Relaxed point defects in NiRh2 (Immm)

Each is one defect in a periodic cell, named by the atoms that it adds and removes. Nearby atoms may have rearranged, and its site needn't be the most stable one. Unless it was free, the lattice is the bulk crystal's, which may come from another functional.

One interstitial H atom (HNi5Rh10, net moment 9.9 μB), relaxed in r2SCAN with the lattice free:
16
Lattice="-3.9948 1.8525 3.9669 -3.9948 1.8525 -3.9669 2.6633 -7.4097 0" pbc="T T T"
Rh -2.63 -3.733 -2.678
Rh -2.652 -0.048 -2.638
Rh -3.963 -1.894 -1.308
Rh -1.3 -1.907 -1.305
Rh -3.941 1.817 -1.345
Ni -2.635 -3.717 -0.008
Ni 0.032 -3.747 -0.008
Ni -5.29 -0.071 -0.008
Ni -2.616 -0.042 -0.008
H -5.294 1.811 -0.008
Rh -3.963 -1.894 1.292
Rh -1.3 -1.907 1.289
Rh -3.941 1.817 1.329
Rh -2.652 -0.048 2.622
Rh -2.63 -3.733 2.662
Ni -3.978 1.811 3.959
